Relaxed structures: amorphous Ge29Si24Sb16Te31

A learned potential made each cell by melting and quenching, and DFT then relaxed it at 0 K.

A cell of the glass, with its volume free (29 Ge, 16 Sb, 24 Si and 31 Te atoms), relaxed in r2SCAN+rVV10:
100
Lattice="14.2646 0 0 0 14.2646 0 0 0 14.2646" pbc="T T T"
Ge 6.789 2.847 0.34
Ge 2.397 10.372 0.265
Ge 13.485 2.518 0.467
Ge 9.164 3.635 0.718
Ge 6.18 5.241 0.757
Te 4.915 9.359 0.882
Te 12.916 5.16 1.349
Si 2.372 6.646 1.346
Te 2.119 2.8 1.398
Te 3.071 12.676 1.987
Sb 8.2 10.919 2.069
Ge 5.721 13.328 2.068
Si 0.969 4.964 2.205
Ge 11.094 13.802 2.196
Sb 11.105 11.111 2.27
Te 0.361 9.498 2.562
Te 8.335 8.178 2.742
Sb 13.105 1.201 2.914
Te 8.817 0.56 3.041
Ge 9.651 3.064 3.128
Te 5.034 1.535 3.266
Ge 2.505 8.094 3.314
Si 4.506 9.409 3.385
Sb 5.532 5.217 3.458
Sb 1.972 1.11 3.686
Te 10.889 6.43 4.1
Ge 6.162 7.749 4.123
Ge 3.901 11.589 4.414
Ge 7.738 3.974 4.499
Ge 0.681 5.151 4.584
Te 6.522 12.436 4.678
Si 14.04 10.41 4.823
Si 11.723 10.681 4.783
Sb 11.494 2.478 5.005
Si 12.652 4.832 5.232
Si 1.764 7.181 5.41
Si 5.639 0.443 5.453
Ge 1.924 3.205 5.455
Te 0.868 12.585 5.457
Si 11.019 8.588 5.668
Ge 4.073 4.362 5.768
Si 7.291 7.501 6.215
Sb 8.995 5.532 6.264
Si 0.326 8.768 6.375
Te 7.331 2.073 6.516
Te 8.799 9.503 6.566
Te 11.219 12.38 6.613
Sb 3.477 0.152 6.862
Si 3.438 6.401 6.901
Sb 4.013 10.276 7.149
Si 12.618 7.893 7.254
Si 5.35 3.41 7.522
Si 12.814 5.565 7.462
Ge 13.681 12.883 7.611
Ge 1.44 2.782 7.874
Ge 5.583 7.106 7.854
Te 13.512 1.243 8.002
Ge 1.575 9.783 8.108
Si 4.428 12.54 8.318
Si 0.439 4.826 8.707
Te 6.902 12.859 8.659
Si 2.341 6.133 8.964
Sb 3.76 1.928 9.115
Ge 5.226 9.114 9.202
Te 10.136 2.891 9.265
Sb 6.429 5.007 9.275
Si 11.45 5.018 9.302
Sb 11.639 9.182 9.277
Si 0.761 11.677 9.305
Te 9.959 6.983 9.797
Si 1.647 8.189 9.852
Sb 7.532 10.282 9.853
Ge 2.815 12.718 10.104
Te 10.796 13.411 10.151
Ge 3.996 5.33 10.535
Ge 12.08 1.561 10.593
Te 13.436 4.816 10.937
Ge 3.56 8.98 11.044
Ge 6.089 0.953 11.181
Sb 13.63 8.276 11.172
Sb 2.075 0.696 11.359
Te 7.093 7.345 11.6
Te 14.123 11.098 11.583
Te 7.276 3.184 12.028
Ge 4.566 7.099 12.147
Ge 6.595 11.005 12.241
Sb 3.805 11.334 12.253
Si 10.136 12.804 12.497
Te 2.786 4.171 12.575
Te 10.441 10.297 12.727
Te 7.633 13.378 12.963
Te 4.214 0.508 13.146
Te 10.894 2.249 13.432
Te 1.089 7.875 13.857
Ge 8.073 9.767 13.873
Te 10 5.939 13.963
Si 4.025 5.845 14.133
Te 13.861 13.816 14.068
Si 11.381 14.067 14.089
Ge 7.728 7.208 14.244

A cell of the glass, with its volume free (29 Ge, 16 Sb, 24 Si and 31 Te atoms), relaxed in r2SCAN+rVV10:
100
Lattice="14.2789 0 0 0 14.2789 0 0 0 14.2789" pbc="T T T"
Si 9.791 10.261 0.018
Si 9.598 4.661 0.215
Te 13.166 0.981 0.342
Te 5.475 11.087 0.501
Te 11.688 6.067 0.556
Te 0.882 12.469 0.563
Ge 4.176 4.035 0.737
Te 2.048 2.299 0.815
Ge 2.037 10.067 0.891
Sb 6.831 13.558 0.857
Ge 3.211 13.918 0.863
Sb 1.059 5.903 0.955
Te 6.572 3.031 1.112
Te 9.83 2.31 1.225
Te 14.163 8.518 1.214
Sb 6.64 7.733 1.3
Ge 7.928 5.368 1.739
Ge 8.722 9.336 2.019
Te 11.37 12.267 2.544
Te 3.361 5.659 2.625
Ge 13.997 11.672 3.056
Te 3.066 10.122 3.321
Ge 12.038 0.409 3.492
Te 10.5 7.868 3.598
Te 6.576 12.817 3.557
Si 9.269 5.562 3.804
Te 3.777 1.432 4.014
Ge 7.985 10.621 4.017
Te 11.379 4.161 4.16
Ge 0.991 8.633 4.174
Sb 6.442 2.239 4.408
Te 0.466 13.898 4.469
Te 6.262 8.65 4.791
Te 9.854 0.404 5.015
Sb 5.608 4.901 5.154
Sb 14.048 5.717 5.23
Ge 9.755 11.326 5.73
Si 8.041 5.465 5.763
Te 2.424 6.973 5.764
Te 0.385 3.038 5.948
Te 13.697 10.259 5.852
Ge 10.605 2.577 6.171
Ge 10.035 8.854 6.181
Ge 3.975 14.244 6.242
Si 7.96 7.683 6.374
Sb 3.688 11.465 6.505
Ge 1.082 12.229 6.452
Te 6.487 0.638 7.038
Si 8.802 3.808 7.216
Te 7.47 11.625 7.308
Ge 12.706 2.353 7.588
Ge 13.059 6.244 7.667
Sb 4.749 4.482 7.914
Si 11.404 7.95 8.053
Te 11.131 13.049 8.126
Si 6.806 2.897 8.168
Sb 2.725 1.185 8.314
Ge 0.775 13.604 8.536
Sb 1.216 6.857 8.553
Ge 7.633 7.64 8.692
Sb 0.699 9.659 8.652
Si 12.389 4.331 8.932
Ge 10.02 4.597 9.078
Ge 3.9 11.813 9.178
Ge 12.956 0.419 9.26
Ge 7.453 9.978 9.279
Si 9.775 6.928 9.402
Si 5.911 6.267 9.56
Si 12.505 9.414 9.558
Sb 4.926 14.19 9.68
Te 4.076 8.007 9.793
Si 11.237 11.343 9.98
Si 5.292 10.208 10.288
Te 6.876 2.423 10.676
Sb 1.683 12.131 10.668
Si 9.098 10.713 10.807
Si 9.135 3.475 10.981
Te 2.946 3.876 10.988
Ge 1.16 5.882 11.175
Te 10.817 1.658 11.354
Ge 1.17 9.377 11.405
Sb 13.205 4.411 11.468
Te 8.055 12.858 11.639
Si 9.934 7.076 11.716
Ge 6.425 5.984 11.936
Ge 13.064 8.779 11.88
Te 12.349 12.597 11.875
Te 3.12 14.172 12.285
Si 8.689 5.206 12.421
Si 12.098 6.609 12.37
Si 8.927 9.074 12.483
Sb 0.76 1.719 12.557
Si 5.088 9.779 12.59
Ge 4.231 5.205 12.843
Si 6.764 8.167 12.931
Si 2.402 6.736 13.143
Si 2.881 9.038 13.113
Ge 10.701 0.5 13.727
Sb 12.368 10.507 13.846
Ge 9.166 12.665 14.041

A cell of the glass, with its volume free (29 Ge, 16 Sb, 24 Si and 31 Te atoms), relaxed in r2SCAN+rVV10:
100
Lattice="14.3355 0 0 0 14.3355 0 0 0 14.3355" pbc="T T T"
Ge 12.158 14.272 0.071
Te 10.744 6.589 0.168
Si 4.393 10.285 0.186
Te 9.362 2.276 0.375
Ge 13.053 5.38 0.489
Te 7.26 7.019 0.485
Ge 0.867 2.382 0.683
Si 4.951 7.984 0.663
Te 7.432 12.72 0.673
Ge 2.083 10.296 0.872
Ge 0.323 7.104 1.082
Te 6.297 2.508 1.524
Si 2.531 3.853 1.493
Sb 12.171 10.757 1.704
Si 5.505 11.516 1.829
Sb 9.239 10.184 2.116
Te 0.89 12.829 2.08
Si 6.645 0.154 2.37
Si 1.706 5.78 2.503
Si 13.174 8.438 2.478
Ge 12.011 0.341 2.56
Ge 0.049 1.05 2.583
Si 11.434 6.902 2.582
Si 9.935 1.64 2.749
Sb 12.357 4.491 2.941
Te 3.934 7.013 3.003
Te 4.024 2.786 3.245
Te 4.499 13.471 3.189
Te 5.965 9.733 3.541
Sb 2.978 9.625 3.564
Ge 8.559 14.274 3.759
Si 9.489 12.065 3.965
Te 9.006 3.658 4.077
Te 9.688 8.013 4.074
Sb 12.076 12.405 4.08
Sb 0.314 5.091 4.601
Te 0.942 2.229 4.759
Te 14.059 8.469 4.809
Ge 11.533 9.4 5.741
Ge 8.51 0.648 6.096
Te 5.891 5.359 6.1
Te 8.601 11.011 6.123
Te 1.139 12.855 6.148
Sb 10.315 2.6 6.368
Te 5.925 1.363 6.515
Sb 4.639 11.457 6.943
Sb 4.042 7.108 7.401
Si 8.335 13.082 7.538
Sb 13.505 0.051 7.592
Te 11.107 7.447 7.571
Si 6.424 3.621 7.807
Te 2.866 1.653 7.948
Te 1.421 9.251 7.901
Si 2.297 11.648 8.037
Ge 6.01 13.454 8.144
Te 0.346 5.65 8.211
Te 8.846 3.916 8.397
Ge 5.151 9.377 8.599
Sb 12.097 11.793 8.638
Sb 10.971 1.071 9.247
Ge 13.13 3.702 9.308
Te 7.665 9.68 9.318
Sb 12.668 8.889 9.443
Ge 9.816 13.008 9.378
Ge 0.97 0.449 9.571
Ge 3.966 5.821 9.8
Si 5.301 3.833 9.887
Si 4.017 1.889 10.181
Sb 9.123 7.101 10.182
Ge 1.964 12.63 10.288
Si 5.408 14.306 10.327
Si 1.611 5.596 10.371
Ge 1.715 9.345 10.517
Si 4.131 9.279 10.783
Ge 12.91 0.778 11.021
Te 11.356 5.023 10.997
Ge 9.953 2.7 11.236
Ge 0.455 3.694 11.248
Ge 12.658 12.61 11.153
Si 1.908 1.817 11.322
Si 8.644 12.558 11.437
Si 4.812 7.209 11.532
Te 10.682 9.019 11.492
Si 4.034 12.886 11.545
Sb 0.219 7.413 11.617
Te 7.458 0.496 11.725
Te 7.073 4.081 11.748
Ge 7.559 10.359 12.006
Ge 7.153 6.801 12.151
Sb 0.459 11.359 12.16
Ge 5.096 10.874 12.254
Ge 11.692 1.955 13.103
Te 10.741 12.312 13.073
Si 1.69 0.808 13.431
Ge 13.63 3.483 13.456
Si 3.613 6.838 13.49
Te 3.785 4.316 13.684
Ge 1.66 8.203 13.74
Te 3.957 14.133 13.772
Ge 0.106 13.406 13.945

A cell of the glass, with its volume free (29 Ge, 16 Sb, 24 Si and 31 Te atoms), relaxed in r2SCAN+rVV10:
100
Lattice="14.2321 0 0 0 14.2321 0 0 0 14.2321" pbc="T T T"
Sb 12.026 8.82 0.026
Te 13.724 2.904 0.336
Si 3.355 5.731 0.366
Te 11.215 6.133 0.429
Te 4.052 9.875 0.602
Te 0.486 13.337 0.682
Ge 4.009 3.43 0.821
Te 8.195 11.012 0.756
Te 1.015 6.541 1.22
Si 6.904 0.453 1.838
Ge 11.554 1.248 1.762
Ge 9.931 9.384 1.818
Sb 6.553 3.017 2.062
Te 4.661 6.906 2.249
Te 9.244 13.901 2.301
Sb 2.253 2.484 2.554
Ge 2.253 13.764 2.618
Te 10.583 3.562 2.704
Te 0.327 10.092 2.78
Sb 2.917 11.006 2.942
Te 8.692 7.567 3.249
Ge 1.207 4.806 3.303
Ge 12.806 6.979 3.389
Te 11.067 11.108 3.501
Te 5.73 13.124 3.555
Ge 4.539 2.56 3.956
Si 3.139 6.071 4.139
Te 12.471 0.557 4.274
Sb 12.897 4.414 4.336
Si 0.511 13.701 4.448
Ge 10.855 7.594 4.75
Si 0.055 8.419 4.72
Ge 8.235 12.979 4.824
Ge 3.438 9.916 5.327
Si 2.233 7.842 5.431
Ge 5.274 0.741 5.474
Te 4.725 4.648 5.495
Te 5.884 9.058 5.62
Si 11.005 9.833 5.685
Te 1.667 1.348 5.842
Te 7.772 1.083 6.084
Si 13.347 9.987 6.232
Si 0.359 12.031 6.159
Ge 7.041 11.304 6.74
Te 10.191 3.836 6.923
Ge 10.611 6.429 6.872
Si 2.587 11.562 6.896
Sb 0.149 5.224 7.051
Si 9.196 10.14 7.339
Ge 3.911 13.684 7.262
Sb 10.88 13.491 7.528
Si 2.146 6.872 7.568
Te 8.498 7.664 7.809
Ge 13.515 13.228 7.929
Si 0.504 1.072 8.072
Ge 12.588 6.892 8.25
Si 13.426 9.128 8.406
Te 4.421 6.357 8.603
Sb 5.532 9.595 8.563
Ge 13.835 3.243 8.759
Sb 3.752 3.556 8.824
Te 6.578 3.23 8.949
Si 2.938 10.321 8.869
Si 11.383 3.237 9.093
Ge 1.403 8.468 9.121
Si 10.215 11.441 9.064
Te 5.944 13.139 9.19
Te 2.602 0.398 9.435
Ge 10.864 0.933 9.602
Ge 12.144 10.373 10.047
Ge 13.681 12.322 10.195
Si 6.659 1.082 10.261
Sb 8.027 5.855 10.645
Ge 12.024 6.635 10.638
Si 8.879 0.584 10.902
Ge 0.55 3.761 10.928
Sb 1.95 11.644 10.978
Ge 2.994 3.954 11.345
Sb 10.579 4.535 11.269
Sb 8.925 12.213 11.282
Ge 12.484 14.224 11.305
Si 1.463 7.509 11.361
Te 8.793 8.594 11.393
Si 14.015 5.892 11.694
Si 11.351 8.72 11.695
Te 5.475 10.255 11.722
Sb 3.811 6.452 12.058
Ge 14.045 1.783 12.224
Ge 5.683 1.559 12.391
Te 0.73 9.535 12.648
Sb 1.929 0.252 12.753
Si 3.53 2.305 13.011
Te 11.161 12.679 12.996
Te 9.534 1.683 13.117
Ge 3.981 12.005 13.18
Te 7.204 5.444 13.359
Ge 7.291 2.895 13.658
Sb 6.871 8.858 13.784
Te 6.314 13.634 13.784
Si 13.492 5.353 13.931

A cell of the glass, with its volume free (29 Ge, 16 Sb, 24 Si and 31 Te atoms), relaxed in r2SCAN+rVV10:
100
Lattice="14.2518 0 0 0 14.2518 0 0 0 14.2518" pbc="T T T"
Si 1.433 2.71 0.134
Ge 6.385 2.085 0.547
Si 12.527 9.759 0.504
Te 11.586 13.498 0.521
Te 9.967 9.579 0.678
Ge 3.504 11.693 0.842
Ge 2.823 0.9 0.975
Sb 1.21 13.021 1.067
Ge 8.125 0.548 1.198
Sb 1.874 7.407 1.398
Te 0.323 4.525 1.535
Te 11.199 2.996 1.967
Ge 7.365 5.722 1.964
Te 6.516 8.204 2.018
Sb 5.322 3.824 2.278
Te 7.277 12.595 2.387
Si 9.272 1.642 2.95
Te 13.331 10.416 2.854
Ge 4.129 1.338 3.05
Ge 4.172 7.678 3.096
Ge 3.888 11.639 3.286
Si 5.252 13.533 3.711
Ge 0.538 8.357 3.759
Ge 9.34 11.739 4.098
Si 12.366 2.64 4.208
Sb 7.273 2.854 4.194
Sb 8.851 5.316 4.246
Te 12.689 0.124 4.306
Te 12.703 6.342 4.317
Sb 0.364 3.966 4.405
Sb 1.58 12.383 4.412
Te 10.167 8.544 4.526
Si 4.174 9.613 4.52
Ge 10.078 14.187 4.477
Sb 2.229 1.073 4.843
Te 4.367 5.813 4.973
Ge 1.975 9.883 5.501
Ge 10.617 3.497 5.684
Ge 6.829 6.609 5.661
Si 7.661 11.785 5.94
Ge 6.043 13.549 5.982
Te 6.219 9.561 6.126
Te 9.706 1.252 6.736
Ge 6.737 1.64 6.778
Te 12.396 10.855 6.828
Te 3.79 2.124 7.018
Si 12.533 6.604 6.974
Ge 11.066 8.552 6.959
Ge 0.332 0.018 7.25
Te 0.811 6.761 7.373
Te 0.07 2.69 7.54
Sb 4.141 12.387 7.599
Ge 11.213 4.693 7.763
Ge 2.679 10.051 7.85
Te 6.73 5.178 7.887
Te 8.969 11.987 8.136
Ge 2.606 0.191 8.367
Ge 4.044 7.987 8.578
Sb 9.038 8.416 8.738
Si 12.494 3.193 9.227
Sb 9.152 5.56 9.291
Sb 12.922 11.56 9.52
Si 13.652 14.053 9.478
Te 7.154 1.177 9.572
Si 0.554 7.972 9.597
Ge 1.073 10.291 9.733
Si 5.354 11.791 9.823
Te 11.464 0.937 9.935
Si 7.397 12.959 9.89
Te 12.459 7.239 10.116
Te 5.671 9.339 10.23
Sb 1.853 4.377 10.287
Si 2.899 0.303 10.749
Ge 10.555 8.881 10.929
Te 2.462 7.08 11
Sb 5.929 3.668 11.119
Sb 13.497 4.269 11.441
Si 3.794 12.483 11.416
Si 0.66 0.141 11.455
Ge 10.995 11.219 11.469
Si 4.148 1.92 11.877
Si 2.07 10.932 11.875
Ge 8.734 12.443 11.864
Te 9.798 2.376 12.544
Te 7.44 7.29 12.528
Ge 2.776 3.691 12.69
Ge 0.466 12.421 12.807
Sb 13.645 1.831 12.984
Si 9.825 7.923 13.012
Si 7.544 3.318 13.13
Te 4.674 5.368 13.268
Te 6.952 11.083 13.312
Si 12.516 11.628 13.341
Si 4.959 12.703 13.437
Ge 9.437 14.212 13.46
Te 13.711 7.923 13.638
Te 3.23 9.449 13.726
Si 4.747 0.752 13.767
Te 10.793 5.737 13.787
Si 8.261 5.385 13.985

A cell of the glass, with its volume free (29 Ge, 16 Sb, 24 Si and 31 Te atoms), relaxed in r2SCAN+rVV10:
100
Lattice="14.1219 0 0 0 14.1219 0 0 0 14.1219" pbc="T T T"
Te 4.532 6.763 0.006
Ge 4.546 11.531 0.158
Ge 11.992 4.939 0.362
Te 4.077 2.929 0.464
Te 6.694 0.215 0.759
Te 7.995 10.366 1.005
Si 8.074 2.328 1.093
Si 10.357 1.733 1.202
Si 10.468 13.499 1.162
Ge 2.372 7.833 1.319
Sb 0.355 4.487 1.47
Sb 0.314 1.596 1.67
Ge 2.954 0.884 1.779
Si 14.018 11.291 1.89
Ge 8.379 12.738 2.114
Te 9.58 6.838 2.181
Te 13.593 8.802 2.2
Te 3.614 10.132 2.328
Si 12.125 12.537 2.562
Ge 3.741 5.012 2.912
Ge 1.904 12.157 3.009
Si 7.385 3.088 3.218
Ge 11.238 8.679 3.449
Si 10.926 2.03 3.457
Ge 12.848 0.509 3.585
Si 8.021 5.363 3.746
Sb 5.771 6.681 3.754
Ge 5.01 3.075 4.082
Si 10.997 11.086 4.059
Te 11.594 4.387 4.263
Te 7.354 9.511 4.517
Ge 8.742 11.766 4.451
Te 5.474 13.009 4.457
Sb 3.49 0.875 4.598
Te 8.74 1.389 4.593
Te 1.968 6.499 4.674
Te 0.779 3.167 5.583
Si 9.479 5.157 5.587
Te 12.394 7.686 5.628
Ge 4.413 10.558 5.644
Te 1.627 11.289 5.623
Si 13.852 0.849 5.731
Ge 5.539 5.964 6.264
Te 12.156 11.105 6.324
Si 10.11 7.199 6.602
Te 5.561 3.402 6.658
Si 3.298 6.526 6.745
Si 8.293 8.667 6.727
Ge 8.549 12.484 6.826
Ge 6.469 13.893 6.936
Te 11.717 1.445 6.954
Ge 1.129 13.519 7.078
Ge 10.842 13.079 7.388
Te 9.105 3.644 7.597
Sb 12.543 4.425 7.569
Sb 3.407 0.673 7.772
Ge 6.836 7.15 7.935
Te 3.168 8.74 7.89
Ge 1.861 2.742 7.967
Te 4.958 11.845 8.055
Si 8.57 10.437 8.212
Ge 2.611 4.981 8.423
Te 0.379 6.112 9.146
Sb 10.878 6.99 9.072
Ge 14.059 13.653 9.333
Si 6.579 10.477 9.478
Te 0.15 9.812 9.646
Si 11.762 13.022 9.588
Sb 8.406 5.651 9.692
Si 10.176 9.46 9.651
Ge 0.347 1.937 9.797
Sb 8.08 13.948 9.838
Sb 5.307 8.213 9.875
Te 12.468 3.65 10.393
Te 4.309 4.636 10.382
Ge 12.014 10.796 10.377
Sb 1.809 12.051 10.391
Te 6.669 2.07 10.726
Si 10.358 0.008 11.136
Si 8.578 3.51 11.457
Sb 6.487 12.182 11.474
Si 10.608 2.294 11.62
Te 3.236 0.366 11.809
Ge 9.322 9.149 11.852
Te 7.413 7.414 12.017
Ge 1.115 1.907 12.149
Sb 2.644 6.147 12.144
Te 3.708 10.025 12.231
Te 12.673 6.678 12.492
Si 12.093 10.97 12.768
Si 8.495 11.196 12.797
Sb 1.274 8.91 13.093
Ge 10.397 12.653 13.059
Ge 13.4 0.735 13.44
Sb 0.436 11.763 13.431
Ge 1.876 3.917 13.464
Si 11.77 2.597 13.638
Te 7.829 4.417 13.733
Sb 11.146 8.701 13.767
Ge 2.788 13.274 14.118
